Relaxed structures: Pm-3m NbO(100) on Pmmn Cu3Al(021)

5 cells of NbO(100) on 2 of Cu3Al(021), with [010] along [100]; the film is strained by −0.8% and −1.7% in the plane and +0.6% along its normal. The learned potential PET-MAD placed the film on the substrate, for up to three pairs of terminations. DFT then relaxed up to 6 Å on each side of the interface, with the rest of the substrate held and the rest of the film rigid, and the same atoms of each slab alone.

The strained slab of Pm-3m NbO(100) alone (45 Nb and 45 O atoms), relaxed in r2SCAN+rVV10:
90
Lattice="4.1751 0 0 0 20.679 0 0 0 25.6" pbc="T T F"
O 0.001 2.212 7.217
O 0.003 6.348 7.212
O 0.003 10.483 7.216
O 0.002 14.62 7.215
O 0.004 18.755 7.213
Nb 2.087 2.208 7.835
Nb 2.09 6.344 7.834
Nb 2.089 10.48 7.835
Nb 2.088 14.616 7.835
Nb 2.09 18.752 7.834
Nb 0.004 0.143 7.856
Nb 0.005 4.281 7.856
Nb 0.005 8.415 7.856
Nb 0.004 12.551 7.856
Nb 0.005 16.688 7.856
Nb 2.091 0.142 9.765
Nb 2.091 4.279 9.765
Nb 2.092 8.414 9.765
Nb 2.091 12.55 9.765
Nb 2.092 16.686 9.765
O 0.004 0.142 9.932
O 2.088 2.21 9.931
O 0.004 4.278 9.932
O 2.087 6.346 9.932
O 0.004 8.414 9.932
O 2.088 10.482 9.931
O 0.004 12.549 9.932
O 2.087 14.618 9.931
O 0.004 16.686 9.932
O 2.088 18.753 9.932
Nb 0.003 0.142 12.039
O 0.004 2.209 11.988
Nb 0.003 4.277 12.04
O 0.004 6.345 11.988
Nb 0.003 8.413 12.04
O 0.004 10.481 11.988
Nb 0.003 12.549 12.039
O 0.004 14.617 11.988
Nb 0.003 16.685 12.04
O 0.004 18.753 11.988
Nb 2.092 2.209 12.057
Nb 2.092 6.345 12.057
Nb 2.092 10.481 12.057
Nb 2.092 14.617 12.057
Nb 2.092 18.753 12.057
O 0.004 0.141 14.147
Nb 2.093 0.143 14.076
O 2.086 2.212 14.15
O 0.004 4.277 14.147
Nb 2.093 4.279 14.076
O 2.086 6.348 14.15
O 0.004 8.413 14.147
Nb 2.093 8.415 14.076
O 2.086 10.484 14.15
O 0.004 12.549 14.147
Nb 2.093 12.55 14.076
O 2.086 14.62 14.15
O 0.004 16.684 14.147
Nb 2.093 16.686 14.076
O 2.086 18.755 14.15
O 0.005 2.212 16.165
O 0.005 6.347 16.165
O 0.005 10.483 16.165
O 0.005 14.619 16.165
O 0.005 18.755 16.165
Nb 2.093 2.201 16.348
Nb 2.093 6.337 16.348
Nb 2.093 10.473 16.348
Nb 2.093 14.608 16.348
Nb 2.093 18.744 16.348
Nb 0.004 0.144 16.353
Nb 0.004 4.279 16.353
Nb 0.004 8.415 16.353
Nb 0.004 12.551 16.353
Nb 0.004 16.687 16.353
Nb 2.095 0.149 18.253
Nb 2.095 4.285 18.253
Nb 2.095 8.42 18.253
Nb 2.095 12.556 18.253
Nb 2.095 16.692 18.253
O 0.002 0.144 18.381
O 2.088 2.212 18.388
O 0.002 4.28 18.381
O 2.088 6.348 18.388
O 0.002 8.416 18.381
O 2.088 10.484 18.388
O 0.002 12.552 18.381
O 2.088 14.62 18.388
O 0.002 16.688 18.381
O 2.088 18.755 18.388
